Relaxed crystal structures

AgPd5S8 (F-43m), relaxed in r2SCAN:
{"group": "F-43m", "cell": {"a": 10.145}, "sites": [["Ag", "4a", 0, 0, 0], ["Pd", "4c", 0.25, 0.25, 0.25], ["Pd", "16e", 0.6241, 0.6241, 0.6241], ["S", "16e", 0.3857, 0.3857, 0.3857], ["S", "16e", 0.8608, 0.8608, 0.8608]]}

AgPt5Se8 (F-43m), relaxed in r2SCAN:
{"group": "F-43m", "cell": {"a": 10.639}, "sites": [["Ag", "4a", 0, 0, 0], ["Pt", "4c", 0.25, 0.25, 0.25], ["Pt", "16e", 0.6247, 0.6247, 0.6247], ["Se", "16e", 0.3859, 0.3859, 0.3859], ["Se", "16e", 0.861, 0.861, 0.861]]}

CuPt5S8 (F-43m), relaxed in r2SCAN:
{"group": "F-43m", "cell": {"a": 9.992}, "sites": [["Cu", "4a", 0, 0, 0], ["Pt", "4c", 0.25, 0.25, 0.25], ["Pt", "16e", 0.625, 0.625, 0.625], ["S", "16e", 0.385, 0.385, 0.385], ["S", "16e", 0.8667, 0.8667, 0.8667]]}

AgPd5Te8 (F-43m), relaxed in r2SCAN:
{"group": "F-43m", "cell": {"a": 11.356}, "sites": [["Ag", "4a", 0, 0, 0], ["Pd", "4c", 0.25, 0.25, 0.25], ["Pd", "16e", 0.6244, 0.6244, 0.6244], ["Te", "16e", 0.3852, 0.3852, 0.3852], ["Te", "16e", 0.8619, 0.8619, 0.8619]]}

AgPt5S8 (F-43m), relaxed in r2SCAN:
{"group": "F-43m", "cell": {"a": 10.131}, "sites": [["Ag", "4a", 0, 0, 0], ["Pt", "4c", 0.25, 0.25, 0.25], ["Pt", "16e", 0.6247, 0.6247, 0.6247], ["S", "16e", 0.3857, 0.3857, 0.3857], ["S", "16e", 0.8606, 0.8606, 0.8606]]}

Pt5AuS8 (F-43m), relaxed in r2SCAN:
{"group": "F-43m", "cell": {"a": 10.115}, "sites": [["Au", "4a", 0, 0, 0], ["Pt", "4c", 0.25, 0.25, 0.25], ["Pt", "16e", 0.6244, 0.6244, 0.6244], ["S", "16e", 0.3853, 0.3853, 0.3853], ["S", "16e", 0.8614, 0.8614, 0.8614]]}

CuPt5S8 (F-43m), relaxed in PBEsol:
{"group": "F-43m", "cell": {"a": 9.923}, "sites": [["Cu", "4a", 0, 0, 0], ["Pt", "4c", 0.25, 0.25, 0.25], ["Pt", "16e", 0.6251, 0.6251, 0.6251], ["S", "16e", 0.3851, 0.3851, 0.3851], ["S", "16e", 0.8668, 0.8668, 0.8668]]}

CuPd5Te8 (F-43m), relaxed in r2SCAN:
{"group": "F-43m", "cell": {"a": 11.22}, "sites": [["Cu", "4a", 0, 0, 0], ["Pd", "4c", 0.25, 0.25, 0.25], ["Pd", "16e", 0.6252, 0.6252, 0.6252], ["Te", "16e", 0.3849, 0.3849, 0.3849], ["Te", "16e", 0.8676, 0.8676, 0.8676]]}

AgPd5Se8 (F-43m), relaxed in r2SCAN:
{"group": "F-43m", "cell": {"a": 10.647}, "sites": [["Ag", "4a", 0, 0, 0], ["Pd", "4c", 0.25, 0.25, 0.25], ["Pd", "16e", 0.6242, 0.6242, 0.6242], ["Se", "16e", 0.386, 0.386, 0.386], ["Se", "16e", 0.861, 0.861, 0.861]]}

CuPd5S8 (F-43m), relaxed in r2SCAN:
{"group": "F-43m", "cell": {"a": 10}, "sites": [["Cu", "4a", 0, 0, 0], ["Pd", "4c", 0.25, 0.25, 0.25], ["Pd", "16e", 0.6245, 0.6245, 0.6245], ["S", "16e", 0.3851, 0.3851, 0.3851], ["S", "16e", 0.8675, 0.8675, 0.8675]]}

CuPt5Se8 (F-43m), relaxed in r2SCAN:
{"group": "F-43m", "cell": {"a": 10.508}, "sites": [["Cu", "4a", 0, 0, 0], ["Pt", "4c", 0.25, 0.25, 0.25], ["Pt", "16e", 0.625, 0.625, 0.625], ["Se", "16e", 0.3854, 0.3854, 0.3854], ["Se", "16e", 0.8665, 0.8665, 0.8665]]}
